Relaxed point defects in K2SrCu2Ge2Se6 (C2)

Each is one defect in a periodic cell, named by the atoms that it adds and removes. Nearby atoms may have rearranged, and its site needn't be the most stable one. Unless it was free, the lattice is the bulk crystal's, which may come from another functional.

Se in place of one Sr atom (Cu8Ge8K8Se25Sr3, charge +2), relaxed in r2SCAN:
52
Lattice="0 -12.0879 0 5.9088 -6.044 -8.7153 8.0919 -6.044 8.7349" pbc="T T T"
Ge 5.863 -6.163 -7.497
Cu 5.921 -10.131 -7.301
Se 7.08 -16.171 -7.043
Se 6.997 -12.212 -6.926
Se 7.021 -8.093 -6.715
K 4.716 -16.074 -4.36
K 8.208 -14.22 -4.373
K 8.145 -10.091 -4.331
K 4.651 -8.255 -4.319
Se 9.414 -20.214 -1.951
Se 9.337 -16.359 -1.958
Se 2.237 -12.151 -2.025
Se 9.273 -12.12 -1.966
Se 5.676 -6.147 -2.017
Se 2.267 -4.244 -1.971
Se 5.976 -14.225 -1.945
Se 5.771 -10.299 -1.918
Se 2.239 -8.213 -1.709
Cu 7.009 -16.317 -1.421
Cu 3.469 -10.204 -1.38
Cu 10.456 -10.165 -1.326
Ge 10.528 -18.264 -1.192
Ge 7.006 -12.206 -1.201
Ge 3.435 -6.145 -1.194
Se 13.971 -20.322 0.029
Sr 3.528 -14.223 -0.011
Sr 6.991 -8.147 0.019
Sr 10.454 -14.219 0.051
Ge 10.531 -18.239 1.224
Ge 6.97 -12.208 1.241
Ge 3.445 -6.181 1.222
Cu 3.522 -10.18 1.342
Cu 6.963 -16.327 1.443
Cu 10.498 -10.224 1.405
Se 11.727 -20.318 1.725
Se 11.702 -16.344 2.009
Se 7.996 -14.236 1.965
Se 4.705 -12.126 2.012
Se 8.201 -10.302 1.964
Se 4.558 -8.138 1.967
Se 4.642 -4.281 1.994
Se 8.297 -18.239 2.061
Se 11.742 -12.154 2.07
K 9.264 -16.067 4.395
K 5.777 -14.237 4.402
K 5.825 -10.083 4.373
K 9.326 -8.248 4.363
Se 6.958 -8.087 6.749
Se 6.98 -12.212 6.966
Se 6.899 -16.164 7.08
Cu 8.048 -10.128 7.352
Ge 8.119 -18.247 7.539

Se in place of one Sr atom (Cu8Ge8K8Se25Sr3, charge -2), relaxed in r2SCAN:
52
Lattice="0 -12.0879 0 5.9088 -6.044 -8.7153 8.0919 -6.044 8.7349" pbc="T T T"
Ge 5.942 -6.005 -7.484
Cu 5.995 -10.119 -7.265
Se 7.148 -16.211 -6.8
Se 7.044 -8.04 -6.792
Se 7.138 -12.113 -6.711
K 4.821 -16.09 -4.352
K 8.216 -14.192 -4.368
K 8.226 -10.019 -4.409
K 4.818 -8.222 -4.29
Se 9.173 -19.9 -2.176
Se 2.347 -12.191 -1.999
Se 9.26 -12.006 -1.984
Se 2.401 -4.278 -1.958
Se 5.958 -14.172 -1.931
Se 5.824 -10.258 -1.873
Se 2.408 -8.157 -1.942
Se 5.813 -6.073 -1.928
Se 9.406 -16.171 -1.828
Cu 7.073 -16.208 -1.377
Cu 3.497 -10.172 -1.425
Ge 10.591 -18.188 -1.256
Ge 7.033 -12.178 -1.195
Cu 9.994 -9.828 -1.231
Ge 3.525 -6.228 -1.205
Se 12.173 -21.509 -0.379
Sr 3.536 -14.24 0.027
Sr 10.604 -14.029 0.057
Sr 7.043 -8.106 0.072
Ge 10.606 -18.238 1.222
Ge 3.452 -6.158 1.248
Ge 7.038 -12.194 1.253
Cu 10.591 -10.221 1.267
Cu 7.054 -16.234 1.46
Cu 3.543 -10.185 1.506
Se 11.743 -16.263 1.929
Se 8.341 -18.151 2.037
Se 8.135 -14.179 1.979
Se 4.784 -12.145 2.026
Se 8.288 -10.297 1.962
Se 4.622 -8.116 2.016
Se 4.738 -4.256 1.961
Se 11.657 -20.144 2.118
Se 11.833 -12.161 2.187
K 9.429 -16.072 4.386
K 5.832 -14.288 4.43
K 5.811 -10.075 4.402
K 9.308 -8.262 4.391
Se 6.774 -16.831 6.287
Se 6.896 -12.209 6.657
Se 7.141 -8.307 6.884
Cu 8.187 -10.362 7.265
Ge 8.169 -18.326 7.485

Se in place of one Sr atom (Cu8Ge8K8Se25Sr3, charge +1, atomic moments summing to 0.7 μB), relaxed in r2SCAN:
52
Lattice="0 -12.0879 0 5.9088 -6.044 -8.7153 8.0919 -6.044 8.7349" pbc="T T T"
Ge 5.832 -6.165 -7.502
Cu 5.884 -10.181 -7.313
Se 7.036 -16.165 -7.059
Se 6.98 -12.262 -6.98
Se 6.989 -8.122 -6.759
K 8.198 -14.216 -4.392
K 4.726 -8.205 -4.366
K 4.71 -16.064 -4.348
K 8.155 -10.101 -4.345
Se 2.273 -12.117 -2
Se 9.305 -12.141 -1.953
Se 5.836 -10.3 -1.959
Se 2.442 -8.146 -2.018
Se 5.799 -6.09 -2.026
Se 2.316 -4.241 -2.003
Se 9.453 -20.245 -1.888
Se 9.415 -16.386 -1.943
Se 5.996 -14.216 -1.932
Cu 3.535 -10.148 -1.48
Cu 7.09 -16.263 -1.419
Cu 10.494 -10.197 -1.271
Ge 3.524 -6.163 -1.296
Ge 7.033 -12.201 -1.201
Ge 10.561 -18.295 -1.095
Se 13.982 -20.435 0.027
Sr 3.521 -14.237 -0.023
Sr 6.988 -8.149 0.022
Sr 10.454 -14.238 0.064
Ge 3.411 -6.207 1.133
Ge 6.938 -12.208 1.241
Ge 10.448 -18.251 1.334
Cu 3.48 -10.209 1.296
Cu 6.886 -16.267 1.442
Cu 10.445 -10.161 1.505
Se 4.515 -8.165 1.914
Se 11.525 -20.242 2.043
Se 11.665 -16.334 2.039
Se 7.977 -14.223 1.962
Se 4.668 -12.146 2.001
Se 11.703 -12.125 2.045
Se 8.144 -10.31 2
Se 4.565 -4.303 1.98
Se 8.174 -18.177 2.07
K 9.267 -16.063 4.385
K 5.782 -14.229 4.423
K 5.812 -10.095 4.381
K 9.253 -8.202 4.406
Se 6.983 -8.113 6.788
Se 6.995 -12.262 7.025
Se 6.937 -16.16 7.092
Cu 8.092 -10.175 7.324
Ge 8.143 -18.247 7.539

Se in place of one Sr atom (Cu8Ge8K8Se25Sr3, charge -1, atomic moments summing to 0.8 μB), relaxed in r2SCAN:
52
Lattice="0 -12.0879 0 5.9088 -6.044 -8.7153 8.0919 -6.044 8.7349" pbc="T T T"
Ge 6.017 -6.05 -7.497
Cu 5.981 -10.157 -7.255
Se 7.153 -16.209 -6.856
Se 7.048 -8.084 -6.777
Se 7.131 -12.142 -6.713
K 4.822 -16.083 -4.366
K 8.225 -14.183 -4.372
K 8.204 -10.051 -4.401
K 4.774 -8.201 -4.301
Se 9.155 -19.89 -2.189
Se 2.385 -12.204 -2.025
Se 2.385 -4.29 -1.958
Se 9.377 -16.171 -1.875
Se 5.982 -14.145 -1.94
Se 9.284 -11.956 -1.933
Se 5.821 -10.243 -1.883
Se 2.394 -8.161 -1.92
Se 5.795 -6.056 -1.947
Cu 7.047 -16.197 -1.372
Cu 3.498 -10.167 -1.421
Ge 10.53 -18.167 -1.239
Ge 7.034 -12.148 -1.192
Cu 10.031 -9.766 -1.233
Ge 3.515 -6.228 -1.198
Se 12.191 -21.455 -0.387
Sr 3.57 -14.249 0.024
Sr 10.592 -14.084 0.025
Sr 6.985 -8.077 0.065
Ge 10.532 -18.207 1.232
Ge 7.06 -12.188 1.249
Cu 10.648 -10.204 1.249
Ge 3.449 -6.162 1.253
Cu 7.025 -16.21 1.469
Cu 3.552 -10.173 1.479
Se 11.727 -16.272 1.94
Se 8.33 -10.272 1.93
Se 8.146 -14.172 1.978
Se 4.811 -12.121 2.024
Se 4.617 -8.112 2.038
Se 4.717 -4.256 1.985
Se 11.649 -20.117 2.082
Se 8.291 -18.137 2.063
Se 11.858 -12.141 2.076
K 9.415 -16.068 4.409
K 5.827 -14.292 4.408
K 5.852 -10.099 4.412
K 9.324 -8.25 4.388
Se 6.78 -16.882 6.354
Se 6.867 -12.275 6.765
Se 7.161 -8.344 6.88
Cu 8.179 -10.418 7.331
Ge 8.236 -18.388 7.492

Se in place of one Sr atom (Cu8Ge8K8Se25Sr3, charge -3, atomic moments summing to 0.7 μB), loosely relaxed in r2SCAN:
52
Lattice="0 -12.0879 0 5.9088 -6.044 -8.7153 8.0919 -6.044 8.7349" pbc="T T T"
Ge 5.896 -6.144 -7.431
Cu 5.869 -10.263 -7.049
Se 7.045 -16.311 -6.752
Se 6.937 -8.175 -6.656
Se 7.111 -12.208 -6.532
K 4.739 -16.157 -4.371
K 8.123 -14.358 -4.302
K 8.212 -10.119 -4.259
K 4.634 -8.238 -4.266
Se 2.245 -12.189 -1.955
Se 5.787 -14.163 -1.921
Se 9.245 -12.282 -1.93
Se 5.77 -6.151 -1.893
Se 2.549 -4.197 -1.875
Se 9.402 -20.374 -1.839
Se 9.197 -16.319 -1.789
Se 5.808 -10.312 -1.844
Se 2.395 -8.204 -1.824
Cu 6.882 -16.197 -1.361
Cu 10.493 -10.33 -1.407
Ge 10.687 -18.306 -1.282
Cu 3.488 -10.225 -1.34
Ge 6.987 -12.26 -1.161
Ge 3.493 -6.242 -1.137
Sr 10.548 -14.32 0.09
Sr 3.44 -14.194 0.124
Sr 7.037 -8.153 0.092
Ge 10.514 -18.356 1.225
Ge 6.97 -12.262 1.288
Ge 3.387 -6.181 1.313
Cu 6.983 -16.326 1.458
Cu 3.427 -10.229 1.472
Cu 10.483 -10.194 1.525
Se 8.053 -14.27 1.953
Se 8.162 -10.34 1.981
Se 4.543 -8.172 1.99
Se 4.67 -4.273 2.014
Se 11.6 -20.284 2.054
Se 8.252 -18.229 2.105
Se 11.627 -16.403 2.129
Se 4.716 -12.157 2.072
Se 11.71 -12.184 2.065
K 9.26 -8.35 4.402
K 9.227 -16.062 4.487
K 5.772 -14.29 4.465
K 5.549 -9.987 4.482
Se 7.865 -11.975 5.204
Se 6.883 -16.383 6.84
Se 7.023 -8.217 6.824
Cu 8.241 -10.272 7.072
Se 7.423 -12.47 7.525
Ge 8.068 -6.176 7.557

Se in place of one Cu atom (Cu7Ge8K8Se25Sr4, charge +1), relaxed in r2SCAN:
52
Lattice="0 -12.0879 0 5.9088 -6.044 -8.7153 8.0919 -6.044 8.7349" pbc="T T T"
Ge 5.894 -5.95 -7.559
Se 5.99 -10.251 -7.198
Se 7.127 -16.152 -6.834
Se 7.173 -12.622 -6.736
Se 7.048 -7.808 -6.653
K 8.096 -10.158 -4.394
K 4.732 -16.051 -4.346
K 4.706 -8.147 -4.339
K 8.352 -14.358 -4.243
Se 9.427 -20.19 -2.021
Se 5.914 -14.179 -1.966
Se 2.269 -12.141 -2.02
Se 9.229 -12.105 -1.991
Se 5.792 -10.276 -1.956
Se 2.414 -8.143 -2.008
Se 5.768 -6.076 -1.984
Se 9.318 -16.29 -1.862
Se 2.277 -4.281 -1.916
Cu 10.461 -10.147 -1.453
Cu 6.994 -16.215 -1.389
Cu 3.485 -10.18 -1.449
Ge 10.534 -18.222 -1.272
Ge 6.977 -12.19 -1.219
Ge 3.507 -6.177 -1.245
Sr 3.508 -14.211 -0.022
Sr 10.503 -14.088 0.006
Sr 7.048 -8.167 -0.03
Ge 10.447 -18.319 1.16
Ge 6.968 -12.217 1.224
Ge 3.533 -6.295 1.188
Cu 6.878 -16.265 1.412
Cu 3.528 -10.22 1.398
Cu 10.464 -10.154 1.395
Se 11.59 -20.226 1.935
Se 8.033 -14.242 1.911
Se 4.67 -8.215 1.944
Se 8.247 -18.146 2.014
Se 4.723 -12.166 2.02
Se 11.76 -12.047 2.009
Se 8.177 -10.306 1.96
Se 4.572 -4.317 1.985
Se 11.602 -16.357 2.061
K 5.785 -14.25 4.328
K 9.231 -16.083 4.416
K 5.848 -10.043 4.381
K 9.3 -8.247 4.386
Se 6.823 -16.444 6.606
Se 6.877 -12.034 6.731
Se 7.101 -8.229 6.889
Ge 8.105 -18.253 7.46
Cu 8.174 -10.214 7.879
Sr 7.968 -14.303 8.502

Se in place of one Cu atom (Cu7Ge8K8Se25Sr4, charge +3), relaxed in r2SCAN:
52
Lattice="0 -12.0879 0 5.9088 -6.044 -8.7153 8.0919 -6.044 8.7349" pbc="T T T"
Se 5.919 -10.222 -7.843
Ge 5.785 -6.086 -7.552
Se 7.169 -12.169 -6.769
Se 6.929 -8.179 -6.798
Se 7.165 -16.486 -6.657
K 4.721 -16.079 -4.332
K 8.2 -10.067 -4.305
K 4.687 -8.181 -4.293
K 8.27 -14.303 -4.249
Se 5.969 -14.174 -1.973
Se 2.265 -12.139 -1.986
Se 9.247 -12.095 -2.005
Se 5.8 -6.089 -2.004
Se 9.406 -20.227 -1.935
Se 9.334 -16.33 -1.907
Se 5.802 -10.269 -1.92
Se 2.407 -8.125 -1.939
Se 2.357 -4.206 -1.896
Cu 7.014 -16.228 -1.4
Cu 3.494 -10.177 -1.438
Cu 10.479 -10.164 -1.384
Ge 10.524 -18.255 -1.276
Ge 3.547 -6.165 -1.276
Ge 7.011 -12.177 -1.204
Sr 3.651 -14.136 -0.015
Sr 10.368 -14.107 -0.004
Sr 6.993 -8.153 0.044
Ge 10.49 -18.366 1.149
Ge 6.984 -12.184 1.245
Ge 3.601 -6.132 1.15
Cu 3.506 -10.186 1.326
Cu 6.979 -16.238 1.392
Cu 10.483 -10.17 1.42
Se 11.747 -16.377 1.94
Se 11.62 -20.253 1.975
Se 8.323 -18.09 2.041
Se 8.029 -14.19 1.999
Se 4.731 -12.097 2.037
Se 11.696 -12.129 2.045
Se 8.192 -10.282 1.988
Se 4.489 -8.147 1.985
Se 4.69 -4.239 1.98
K 5.753 -14.262 4.369
K 5.817 -10.081 4.378
K 9.306 -8.198 4.367
K 9.235 -16.037 4.451
Se 6.846 -16.41 6.721
Se 6.906 -12.238 6.766
Se 6.99 -8.199 6.862
Cu 8.117 -10.258 7.255
Ge 8.106 -18.268 7.462
Sr 8.101 -14.428 8.714

Se in place of one Cu atom (Cu7Ge8K8Se25Sr4, charge -1), loosely relaxed in r2SCAN:
52
Lattice="0 -12.0879 0 5.9088 -6.044 -8.7153 8.0919 -6.044 8.7349" pbc="T T T"
Ge 5.888 -17.921 -7.5
Se 6.825 -9.888 -7.175
Se 7.064 -15.941 -6.877
Se 7.252 -12.496 -6.79
Se 7.224 -7.423 -6.462
K 4.735 -8.361 -4.544
K 4.725 -16.095 -4.398
K 8.261 -10.17 -4.356
K 8.288 -14.294 -4.275
Se 9.465 -20.175 -2.062
Se 2.436 -8.221 -2.061
Se 5.793 -6.199 -2.12
Se 2.281 -4.405 -2.109
Se 2.261 -12.181 -1.986
Se 5.823 -10.371 -2.049
Se 9.26 -16.298 -1.912
Se 5.825 -14.257 -1.928
Se 9.243 -12.192 -1.908
Cu 6.936 -16.3 -1.479
Cu 3.524 -10.238 -1.516
Cu 10.404 -10.169 -1.411
Ge 3.544 -6.24 -1.327
Ge 10.487 -18.189 -1.173
Ge 6.951 -12.282 -1.226
Sr 7.063 -8.273 -0.129
Sr 3.278 -14.421 0.041
Sr 10.561 -14.262 0.086
Ge 3.578 -6.298 1.14
Ge 6.902 -12.258 1.212
Ge 10.336 -18.25 1.27
Cu 7.002 -16.286 1.446
Cu 3.48 -10.212 1.428
Cu 10.403 -10.18 1.41
Se 11.511 -20.244 1.878
Se 8.047 -14.225 1.931
Se 4.717 -8.242 1.868
Se 8.068 -18.336 1.978
Se 4.642 -12.219 1.958
Se 11.725 -12.069 1.99
Se 8.108 -10.355 1.96
Se 4.703 -4.362 1.958
Se 11.442 -16.413 2.092
K 9.162 -16.224 4.354
K 5.843 -14.158 4.357
K 5.773 -10.039 4.37
K 9.292 -8.278 4.378
Se 6.804 -16.354 6.673
Se 6.835 -11.85 6.841
Se 7.115 -8.145 6.896
Ge 8.102 -18.175 7.515
Cu 8.295 -9.998 7.951
Sr 7.965 -14.107 8.499

Se in place of one Cu atom (Cu7Ge8K8Se25Sr4, charge -3), loosely relaxed in r2SCAN:
52
Lattice="0 -12.0879 0 5.9088 -6.044 -8.7153 8.0919 -6.044 8.7349" pbc="T T T"
Se 6.013 -8.956 -7.808
Ge 6.076 -6.454 -7.307
Se 7.017 -16.143 -7.176
Se 7.225 -12.299 -6.59
Se 7.581 -19.116 -5.483
K 4.943 -16.295 -4.481
K 4.769 -8.407 -4.495
K 8.206 -14.485 -4.42
K 8.141 -10.108 -4.448
Se 2.424 -8.158 -2.065
Se 9.41 -20.219 -2.034
Se 9.279 -12.298 -1.982
Se 2.25 -12.15 -1.971
Se 5.805 -10.431 -2.02
Se 5.731 -6.193 -1.972
Se 2.32 -4.264 -2.029
Se 5.758 -14.28 -1.89
Se 9.253 -16.294 -1.833
Cu 10.381 -10.253 -1.482
Cu 6.921 -16.286 -1.438
Cu 3.488 -10.196 -1.447
Ge 7 -12.353 -1.256
Ge 10.443 -18.232 -1.158
Ge 3.472 -6.176 -1.228
Sr 7.002 -8.349 -0.111
Sr 11.01 -14.456 0.074
Sr 3.063 -14.222 0.316
Ge 7.024 -12.324 1.184
Ge 3.464 -6.263 1.241
Ge 10.312 -18.369 1.305
Cu 10.562 -10.334 1.393
Cu 3.447 -10.234 1.379
Cu 6.987 -16.309 1.455
Se 11.547 -20.345 1.87
Se 8.169 -14.305 1.883
Se 8.244 -10.406 1.899
Se 4.659 -8.235 1.87
Se 4.66 -4.305 1.94
Se 8.022 -18.411 1.967
Se 4.776 -12.172 1.998
Se 11.802 -12.231 2.052
Se 11.399 -16.618 2.305
K 5.837 -10.045 4.304
K 9.028 -16.293 4.444
K 5.819 -14.197 4.36
K 9.472 -8.255 4.366
Se 6.948 -7.815 6.302
Se 6.775 -11.881 6.786
Se 6.833 -16.184 6.893
Cu 8.042 -9.726 7.386
Ge 8.065 -18.165 7.595
Sr 8.075 -13.955 8.65

Se in place of one Cu atom (Cu7Ge8K8Se25Sr4, charge +2, atomic moments summing to 0.7 μB), relaxed in r2SCAN:
52
Lattice="0 -12.0879 0 5.9088 -6.044 -8.7153 8.0919 -6.044 8.7349" pbc="T T T"
Ge 5.846 -5.981 -7.556
Se 5.96 -10.222 -7.437
Se 7.139 -16.256 -6.776
Se 7.199 -12.548 -6.732
Se 6.979 -7.932 -6.719
K 8.123 -10.147 -4.397
K 4.721 -16.044 -4.341
K 8.355 -14.355 -4.255
K 4.695 -8.129 -4.316
Se 9.419 -20.208 -2.012
Se 5.946 -14.179 -1.972
Se 2.27 -12.14 -1.993
Se 9.235 -12.088 -2.009
Se 5.793 -10.277 -1.957
Se 2.425 -8.132 -1.986
Se 5.774 -6.071 -1.992
Se 9.329 -16.31 -1.882
Se 2.303 -4.254 -1.872
Cu 7.009 -16.221 -1.39
Cu 3.491 -10.176 -1.435
Cu 10.484 -10.15 -1.438
Ge 10.531 -18.245 -1.285
Ge 6.993 -12.179 -1.218
Ge 3.523 -6.172 -1.225
Sr 3.58 -14.192 -0.007
Sr 10.453 -14.073 -0.011
Sr 7.043 -8.166 -0.025
Ge 10.467 -18.326 1.146
Ge 6.975 -12.21 1.227
Ge 3.559 -6.281 1.204
Cu 6.929 -16.248 1.394
Cu 3.533 -10.225 1.384
Cu 10.464 -10.142 1.394
Se 11.601 -20.227 1.937
Se 8.046 -14.22 1.935
Se 4.661 -8.226 1.949
Se 8.281 -18.131 2.012
Se 11.655 -16.338 1.995
Se 4.735 -12.156 2.037
Se 11.728 -12.055 2.017
Se 8.181 -10.302 1.962
Se 4.632 -4.32 1.98
K 5.778 -14.276 4.329
K 9.25 -16.069 4.425
K 5.859 -10.072 4.384
K 9.304 -8.233 4.384
Se 6.842 -16.422 6.629
Se 6.878 -12.121 6.716
Se 7.045 -8.192 6.858
Ge 8.105 -18.247 7.463
Cu 8.102 -10.224 7.622
Sr 8.02 -14.34 8.564

Se in place of one Cu atom (Cu7Ge8K8Se25Sr4, charge -2, atomic moments summing to 0.7 μB), loosely relaxed in r2SCAN:
52
Lattice="0 -12.0879 0 5.9088 -6.044 -8.7153 8.0919 -6.044 8.7349" pbc="T T T"
Se 6.099 -8.903 -7.815
Ge 6.019 -6.321 -7.405
Se 7.036 -16.138 -7.036
Se 7.221 -12.254 -6.626
Se 7.531 -7.235 -5.731
K 4.723 -8.394 -4.477
K 4.841 -16.22 -4.439
K 8.2 -14.391 -4.378
K 8.184 -10.165 -4.408
Se 9.419 -20.24 -2.041
Se 2.257 -12.148 -2
Se 5.822 -10.41 -2.018
Se 2.418 -8.173 -2.031
Se 5.739 -6.204 -2.01
Se 2.317 -4.295 -2.03
Se 9.249 -16.324 -1.863
Se 5.778 -14.272 -1.883
Se 9.281 -12.273 -1.934
Cu 3.513 -10.198 -1.461
Cu 6.916 -16.299 -1.439
Cu 10.43 -10.241 -1.445
Ge 10.439 -18.253 -1.159
Ge 6.992 -12.331 -1.234
Ge 3.492 -6.199 -1.226
Sr 7.013 -8.319 -0.094
Sr 10.827 -14.392 0.104
Sr 3.158 -14.247 0.215
Ge 7.004 -12.3 1.203
Ge 3.473 -6.262 1.241
Ge 10.319 -18.358 1.301
Cu 10.507 -10.323 1.42
Cu 3.468 -10.216 1.407
Cu 6.987 -16.316 1.454
Se 11.518 -20.345 1.88
Se 8.135 -14.289 1.898
Se 8.202 -10.39 1.936
Se 4.672 -8.221 1.893
Se 4.666 -4.307 1.933
Se 8.04 -18.387 1.996
Se 4.756 -12.181 1.989
Se 11.794 -12.204 2.045
Se 11.487 -16.598 2.19
K 5.8 -10.054 4.327
K 9.13 -16.235 4.385
K 5.826 -14.214 4.353
K 9.409 -8.265 4.361
Se 6.956 -7.906 6.468
Se 6.874 -16.211 6.849
Se 6.78 -11.934 6.79
Cu 8.073 -9.861 7.407
Ge 8.092 -18.158 7.55
Sr 8.069 -13.987 8.686

Se in place of one Cu atom (Cu7Ge8K8Se25Sr4, charge -4, atomic moments summing to 0.7 μB), loosely relaxed in r2SCAN:
52
Lattice="0 -12.0879 0 5.9088 -6.044 -8.7153 8.0919 -6.044 8.7349" pbc="T T T"
Se 6.036 -9.015 -7.838
Ge 6.22 -6.44 -7.217
Se 7.082 -16.058 -7.026
Se 7.208 -12.299 -6.6
Se 7.634 -19.162 -5.297
K 4.962 -16.297 -4.459
K 4.787 -8.423 -4.506
K 8.263 -14.432 -4.371
K 8.151 -10.145 -4.437
Se 2.44 -8.17 -2.059
Se 9.353 -20.183 -2.006
Se 9.296 -12.256 -1.974
Se 2.177 -12.165 -1.992
Se 5.792 -10.432 -2.02
Se 5.737 -6.198 -1.955
Se 2.319 -4.282 -2.046
Se 5.774 -14.28 -1.902
Se 9.269 -16.265 -1.785
Cu 3.458 -10.242 -1.471
Cu 10.399 -10.195 -1.512
Cu 6.93 -16.288 -1.426
Ge 7.01 -12.346 -1.268
Ge 3.474 -6.178 -1.226
Ge 10.435 -18.228 -1.145
Sr 6.981 -8.356 -0.092
Sr 11.133 -14.4 0.052
Sr 2.986 -14.185 0.289
Ge 7.02 -12.332 1.169
Ge 3.445 -6.249 1.241
Ge 10.314 -18.372 1.309
Cu 3.496 -10.174 1.407
Cu 6.975 -16.318 1.461
Cu 10.572 -10.377 1.464
Se 11.542 -20.36 1.865
Se 8.159 -14.31 1.875
Se 4.76 -12.166 1.94
Se 8.233 -10.418 1.902
Se 4.699 -8.17 1.916
Se 4.635 -4.273 1.902
Se 8.023 -18.414 1.97
Se 11.847 -12.243 2.119
Se 11.411 -16.616 2.282
K 5.699 -14.18 4.312
K 5.794 -10.141 4.275
K 9.051 -16.277 4.419
K 9.486 -8.255 4.361
Se 6.904 -7.904 6.141
Se 6.809 -16.107 6.712
Se 6.763 -11.917 6.785
Cu 8.01 -9.739 7.335
Ge 7.925 -6.1 7.584
Sr 8.069 -14.031 8.634

Se in place of one Ge atom (Cu8Ge7K8Se25Sr4, charge +2), relaxed in r2SCAN:
52
Lattice="0 -12.0879 0 5.9088 -6.044 -8.7153 8.0919 -6.044 8.7349" pbc="T T T"
Sr 5.907 -14.086 -8.712
Se 5.88 -6.173 -7.465
Cu 5.855 -10.26 -7.337
Se 7.235 -16.318 -6.868
Se 6.971 -8.277 -6.867
Se 7.162 -12.102 -6.663
K 4.72 -16.102 -4.36
K 4.698 -8.234 -4.354
K 8.219 -14.235 -4.305
K 8.229 -10.058 -4.297
Se 9.286 -16.385 -1.995
Se 5.938 -14.184 -1.977
Se 9.271 -12.153 -1.987
Se 2.396 -8.13 -1.969
Se 5.765 -6.102 -2.005
Se 2.331 -4.237 -1.955
Se 9.427 -20.251 -1.927
Se 2.28 -12.146 -1.895
Se 5.801 -10.292 -1.93
Cu 6.993 -16.235 -1.424
Cu 3.497 -10.157 -1.441
Cu 10.461 -10.204 -1.372
Ge 10.5 -18.256 -1.209
Ge 7.019 -12.205 -1.227
Ge 3.516 -6.162 -1.25
Sr 3.623 -14.262 0.005
Sr 10.39 -14.301 -0.023
Sr 6.993 -8.15 0.007
Ge 10.45 -18.256 1.237
Ge 7.029 -12.217 1.217
Ge 3.486 -6.141 1.199
Cu 3.583 -10.215 1.323
Cu 7.016 -16.22 1.424
Cu 10.495 -10.161 1.42
Se 11.576 -20.214 1.989
Se 8.211 -18.191 2.034
Se 11.655 -16.355 1.984
Se 8.088 -14.184 2.005
Se 4.787 -12.138 2.009
Se 11.605 -12.124 1.963
Se 8.213 -10.298 1.976
Se 4.517 -8.164 1.96
Se 4.716 -4.285 2.002
K 9.292 -16.117 4.387
K 5.801 -14.257 4.39
K 5.794 -10.049 4.373
K 9.304 -8.226 4.386
Se 6.84 -12.124 6.719
Se 6.877 -16.317 6.928
Se 7.008 -8.174 6.876
Cu 8.123 -10.222 7.304
Ge 8.093 -18.254 7.353

Se in place of one Ge atom (Cu8Ge7K8Se25Sr4, charge -2), relaxed in r2SCAN:
52
Lattice="0 -12.0879 0 5.9088 -6.044 -8.7153 8.0919 -6.044 8.7349" pbc="T T T"
Sr 5.986 -14.611 -8.628
Cu 5.988 -10.235 -7.55
Se 6.577 -7.973 -7.53
Se 7.138 -12.144 -6.777
Se 7.276 -16.382 -6.614
K 4.898 -16.093 -4.467
K 4.96 -8.109 -4.516
K 8.229 -14.272 -4.406
K 8.224 -10.042 -4.418
Se 9.261 -12.131 -2.071
Se 5.809 -10.291 -1.992
Se 2.474 -8.124 -1.995
Se 5.814 -6.064 -1.997
Se 2.373 -4.241 -2.025
Se 9.551 -20.289 -1.897
Se 5.93 -14.184 -1.945
Se 2.246 -12.15 -1.853
Se 9.387 -16.293 -1.812
Cu 7.059 -16.201 -1.394
Cu 10.766 -10.26 -1.396
Cu 3.493 -10.185 -1.389
Ge 7.041 -12.196 -1.234
Ge 3.544 -6.14 -1.24
Ge 10.58 -18.251 -1.147
Sr 7.043 -8.145 -0.055
Sr 3.462 -14.195 0.015
Sr 10.682 -14.037 0.12
Se 12.11 -11.264 0.47
Ge 6.944 -12.223 1.227
Ge 3.507 -6.136 1.219
Ge 10.49 -18.215 1.287
Cu 6.975 -16.243 1.464
Cu 3.581 -10.011 1.599
Cu 10.229 -10.047 1.61
Se 8.093 -14.216 1.893
Se 8.222 -18.19 2.027
Se 11.762 -16.339 1.959
Se 4.699 -12.129 1.985
Se 7.935 -10.211 2.028
Se 4.748 -7.998 2.002
Se 4.658 -4.187 1.964
Se 11.554 -20.183 2.055
Se 11.215 -12.128 2.586
K 9.49 -16.134 4.333
K 5.937 -14.251 4.416
K 5.692 -10.158 4.446
K 9.303 -8.173 4.426
Se 7.098 -16.479 6.48
Se 6.98 -8.191 6.642
Se 6.946 -12.218 6.876
Cu 8.131 -10.179 7.227
Ge 8.126 -6.469 7.877

Se in place of one Ge atom (Cu8Ge7K8Se25Sr4, charge -4), loosely relaxed in r2SCAN:
52
Lattice="0 -12.0879 0 5.9088 -6.044 -8.7153 8.0919 -6.044 8.7349" pbc="T T T"
Sr 5.908 -14.708 -8.604
Cu 6.055 -10.407 -7.337
Se 6.66 -8.206 -7.117
Se 7.177 -12.364 -6.744
Se 7.301 -16.438 -6.575
K 8.156 -9.972 -4.579
K 4.871 -16.079 -4.459
K 4.841 -8.095 -4.465
K 8.255 -14.34 -4.35
Se 2.513 -12.228 -2.352
Se 9.286 -12.131 -2.121
Se 9.506 -20.203 -1.991
Se 5.943 -10.259 -2.029
Se 2.455 -8.189 -1.951
Se 5.803 -6.079 -1.988
Se 5.909 -14.217 -1.903
Se 2.339 -4.278 -1.946
Se 9.412 -16.253 -1.77
Cu 3.591 -10.248 -1.694
Cu 7.076 -16.222 -1.392
Ge 7.079 -12.225 -1.293
Cu 10.635 -10.15 -1.257
Ge 3.525 -6.185 -1.221
Ge 10.571 -18.239 -1.115
Sr 7.08 -8.141 -0.071
Sr 3.249 -14.058 -0.005
Sr 10.852 -13.982 0.155
Se 11.949 -11.2 0.52
Ge 6.966 -12.234 1.172
Ge 3.527 -6.188 1.231
Ge 10.469 -18.182 1.329
Cu 6.944 -16.238 1.423
Cu 10.154 -9.935 1.437
Cu 3.609 -10.01 1.696
Se 8.114 -14.234 1.834
Se 4.618 -4.154 1.858
Se 8.176 -18.186 2.025
Se 11.777 -16.329 1.965
Se 4.735 -12.145 1.982
Se 7.906 -10.208 1.997
Se 4.817 -8.014 2.032
Se 11.527 -20.131 2.107
Se 11.073 -12.054 2.718
K 9.41 -16.122 4.316
K 5.916 -14.227 4.363
K 9.288 -8.295 4.396
K 5.757 -10.155 4.518
Se 6.994 -16.362 6.439
Se 7.062 -8.15 6.634
Se 6.944 -12.2 6.938
Cu 8.103 -10.136 7.393
Ge 8.338 -18.314 7.74
